Relaxed surfaces of Mn4Rh2IrGa (I-4m2)

Miller indices refer to the conventional cell with roughly a = 3.8 Å, c = 15.7 Å. A slab's termination, or an adsorbate's site, needn't be the most stable one. Unless it was free, the lattice is the bulk crystal's, which may come from another functional.

A (001) slab (2 Ga, 2 Ir, 8 Mn and 4 Rh atoms), relaxed in r2SCAN with the first 8 atoms held:
16
Lattice="3.7735 0 0 0 3.7735 0 0 0 28.0475" pbc="T T F"
Rh 0 0 11.008
Mn 1.887 1.887 11.122
Ir 1.887 0 13.056
Ga 0 1.887 13.056
Mn 0 0 14.991
Rh 1.887 1.887 15.105
Mn 0 1.887 16.941
Mn 1.887 0 16.993
Mn 1.887 1.887 7.131
Rh 0 0 7.351
Mn 1.887 0 9.128
Mn 0 1.887 9.159
Rh 1.887 1.887 18.813
Mn 0 0 18.963
Ir 0 1.887 20.796
Ga 1.887 0 20.956

A (114) slab (10 Ga, 10 Ir, 40 Mn and 20 Rh atoms), relaxed in r2SCAN:
80
Lattice="5.3365 0 0 0 18.9364 0 0 0 23.2617" pbc="T T F"
Mn 1.316 7.232 7.067
Mn 3.984 16.7 7.067
Ga 4.104 2.458 7.188
Mn 2.575 4.736 7.19
Mn 3.981 7.229 7.154
Ga 1.435 11.926 7.188
Mn 5.243 14.204 7.19
Mn 1.313 16.698 7.154
Rh 0.031 0.027 7.306
Mn 2.69 0.178 7.254
Rh 5.253 4.861 7.313
Rh 2.699 9.495 7.306
Mn 0.022 9.646 7.254
Rh 2.585 14.329 7.313
Ir 1.393 2.428 7.37
Ir 4.061 11.896 7.37
Rh 5.326 7.988 9.316
Rh 2.658 17.456 9.316
Mn 0.017 3.317 9.447
Mn 1.308 5.736 9.371
Mn 3.98 5.684 9.392
Mn 2.651 8.071 9.422
Mn 2.685 12.785 9.447
Mn 1.312 15.152 9.392
Mn 3.977 15.204 9.371
Mn 5.32 17.539 9.422
Ga 1.324 0.955 9.49
Ir 3.979 0.982 9.475
Rh 2.693 3.427 9.522
Ir 1.311 10.45 9.475
Ga 3.992 10.423 9.49
Rh 0.025 12.895 9.522
Mn 1.363 4.195 11.612
Mn 4.031 4.214 11.649
Rh 2.672 6.494 11.552
Mn 0.009 6.579 11.6
Ga 1.354 8.939 11.631
Ir 4.042 8.939 11.631
Mn 1.363 13.683 11.649
Mn 4.031 13.663 11.612
Rh 0.004 15.962 11.552
Mn 2.677 16.047 11.6
Ir 1.373 18.407 11.631
Ga 4.022 18.407 11.631
Mn 2.677 1.83 11.662
Rh 0.004 1.915 11.709
Mn 0.009 11.298 11.662
Rh 2.672 11.384 11.709
Rh 0.025 4.982 13.74
Rh 2.693 14.451 13.74
Mn 5.32 0.339 13.839
Mn 2.685 5.092 13.815
Ir 1.311 7.427 13.786
Ga 3.992 7.455 13.772
Mn 2.651 9.807 13.839
Mn 0.017 14.56 13.815
Ga 1.324 16.923 13.772
Ir 3.979 16.896 13.786
Rh 2.658 0.422 13.946
Mn 1.312 2.726 13.87
Mn 3.977 2.673 13.891
Rh 5.326 9.89 13.946
Mn 1.308 12.141 13.891
Mn 3.98 12.194 13.87
Rh 2.585 3.548 15.949
Ir 4.061 5.981 15.892
Rh 5.253 13.016 15.949
Ir 1.393 15.449 15.892
Mn 0.022 8.231 16.008
Rh 2.699 8.382 15.955
Mn 2.69 17.7 16.008
Rh 0.031 17.85 15.955
Mn 1.313 1.18 16.108
Mn 5.243 3.673 16.072
Ga 1.435 5.951 16.074
Mn 3.981 10.648 16.108
Mn 2.575 13.141 16.072
Ga 4.104 15.419 16.074
Mn 3.984 1.178 16.195
Mn 1.316 10.646 16.195

A (116) slab (12 Ga, 12 Ir, 48 Mn and 24 Rh atoms, net moment 0.8 μB), relaxed in r2SCAN:
96
Lattice="5.3365 0 0 0 22.3825 0 0 0 25.5282" pbc="T T F"
Ga 3.952 1.777 7.282
Ir 1.245 1.765 7.396
Mn 2.485 4.015 7.632
Mn 2.699 15.17 7.661
Rh 5.197 4.141 7.793
Rh 0.044 15.488 7.753
Mn 1.242 6.47 7.994
Mn 1.406 17.703 7.973
Mn 4.068 17.693 8.022
Mn 3.908 6.459 8.071
Mn 5.312 8.793 8.648
Rh 2.8 19.872 8.597
Mn 0.086 20.009 8.56
Rh 2.648 8.642 8.672
Ga 1.533 22.206 8.923
Ga 1.388 11.03 9.046
Ir 4.175 22.271 8.989
Ir 4.02 10.967 9.207
Mn 5.222 13.307 9.303
Rh 2.566 13.344 9.525
Mn 0.044 2.188 9.583
Rh 2.705 2.278 9.643
Mn 1.322 15.705 9.912
Mn 3.995 15.685 9.898
Mn 3.964 4.522 9.983
Mn 1.295 4.563 9.981
Rh 5.294 6.775 10.342
Rh 0.027 17.975 10.309
Mn 2.69 18.037 10.389
Mn 2.617 6.837 10.477
Ga 4.038 20.344 10.895
Ir 1.35 20.375 10.873
Ir 1.283 9.141 11
Ga 3.966 9.114 10.996
Mn 2.733 0.276 11.317
Rh 0.049 0.353 11.428
Mn 2.644 11.426 11.428
Rh 5.322 11.55 11.478
Mn 1.296 13.755 11.767
Mn 3.967 13.788 11.787
Mn 1.381 2.614 11.864
Mn 4.051 2.645 11.883
Rh 2.653 16.053 12.16
Mn 5.325 16.098 12.24
Rh 2.68 4.872 12.27
Mn 0.018 4.957 12.325
Ga 1.343 18.43 12.699
Ir 4.028 18.426 12.728
Ga 1.343 7.25 12.83
Ir 4.028 7.254 12.801
Mn 0.018 20.723 13.204
Mn 5.325 9.582 13.288
Rh 2.68 20.808 13.258
Rh 2.653 9.627 13.369
Mn 4.051 0.652 13.645
Mn 1.381 0.683 13.664
Mn 3.967 11.892 13.741
Mn 1.296 11.925 13.761
Rh 0.049 2.944 14.1
Rh 5.322 14.13 14.051
Mn 2.644 14.254 14.1
Mn 2.733 3.022 14.211
Ir 1.283 16.539 14.528
Ga 3.966 16.565 14.532
Ga 4.038 5.336 14.633
Ir 1.35 5.305 14.656
Mn 2.69 7.643 15.14
Mn 2.617 18.843 15.052
Rh 0.027 7.705 15.219
Rh 5.294 18.905 15.187
Mn 1.295 21.117 15.548
Mn 3.964 21.158 15.546
Mn 1.322 9.975 15.616
Mn 3.995 9.995 15.63
Rh 2.705 1.019 15.885
Mn 0.044 1.109 15.945
Rh 2.566 12.335 16.004
Mn 5.222 12.372 16.225
Ir 4.02 14.712 16.321
Ir 4.175 3.409 16.539
Ga 1.388 14.65 16.483
Ga 1.533 3.474 16.605
Rh 2.8 5.808 16.931
Mn 5.312 16.887 16.88
Rh 2.648 17.038 16.857
Mn 0.086 5.671 16.969
Mn 4.068 7.986 17.507
Mn 1.242 19.21 17.534
Mn 3.908 19.221 17.457
Mn 1.406 7.977 17.556
Rh 5.197 21.538 17.735
Rh 0.044 10.192 17.776
Mn 2.699 10.51 17.867
Mn 2.485 21.665 17.896
Ir 1.245 1.532 18.132
Ga 3.952 1.52 18.246

A (112) slab (10 Ga, 10 Ir, 40 Mn and 20 Rh atoms), relaxed in r2SCAN:
80
Lattice="5.3365 0 0 0 16.5273 0 0 0 26.9837" pbc="T T F"
Mn 1.303 0.363 7.188
Mn 3.948 0.376 7.151
Mn 5.152 6.181 7.796
Mn 5.252 14.577 7.858
Rh 2.586 14.737 7.94
Rh 2.474 6.233 7.987
Ga 1.38 3.982 8.39
Ga 1.437 12.396 8.43
Ir 4.065 4.003 8.578
Ir 4.068 12.425 8.617
Rh 2.651 1.727 8.943
Mn 0.006 1.814 9.07
Rh 2.699 10.11 9.147
Mn 0.03 10.204 9.059
Mn 1.302 7.856 9.503
Mn 3.951 7.896 9.511
Mn 1.319 16.05 9.746
Mn 3.989 16.108 9.729
Mn 2.694 5.503 10.337
Rh 0.032 5.666 10.318
Mn 2.688 13.797 10.415
Rh 0.019 13.93 10.462
Ga 4.021 3.23 11.004
Ir 1.347 3.252 10.952
Ga 4.016 11.533 11.038
Ir 1.337 11.572 11.023
Rh 5.331 9.157 11.486
Rh 0.009 0.889 11.607
Mn 2.664 1.003 11.582
Mn 2.662 9.261 11.552
Mn 1.361 7.008 12.148
Mn 4.03 6.963 12.136
Mn 4.028 15.227 12.29
Mn 1.364 15.258 12.306
Mn 0.036 4.68 12.801
Rh 2.698 4.77 12.863
Mn 0.026 12.945 12.929
Rh 2.691 13.048 12.959
Ga 1.354 2.409 13.492
Ir 4.01 2.409 13.492
Ga 1.373 10.672 13.492
Ir 4.053 10.672 13.492
Rh 2.691 8.297 14.025
Rh 2.698 0.047 14.121
Mn 0.026 8.4 14.054
Mn 0.036 0.137 14.183
Mn 1.364 6.086 14.678
Mn 4.028 6.117 14.694
Mn 1.361 14.337 14.835
Mn 4.029 14.382 14.848
Mn 2.664 3.815 15.402
Rh 0.009 3.929 15.377
Mn 2.662 12.084 15.432
Rh 5.331 12.188 15.497
Ga 4.016 9.812 15.945
Ir 1.347 1.566 16.032
Ga 4.021 1.587 15.98
Ir 1.337 9.772 15.961
Rh 0.019 7.414 16.522
Mn 2.688 7.547 16.569
Mn 2.694 15.842 16.646
Rh 0.032 15.679 16.665
Mn 1.318 5.295 17.238
Mn 3.989 5.237 17.254
Mn 3.951 13.448 17.472
Mn 1.302 13.489 17.481
Rh 2.698 11.235 17.837
Mn 0.006 3.004 17.913
Mn 0.03 11.141 17.925
Rh 2.65 3.09 18.041
Ir 4.065 0.814 18.406
Ir 4.067 8.92 18.366
Ga 1.38 0.835 18.593
Ga 1.437 8.948 18.554
Rh 2.586 6.608 19.043
Rh 2.474 15.112 18.997
Mn 5.252 6.768 19.126
Mn 5.152 15.163 19.188
Mn 3.947 4.442 19.833
Mn 1.302 4.455 19.796
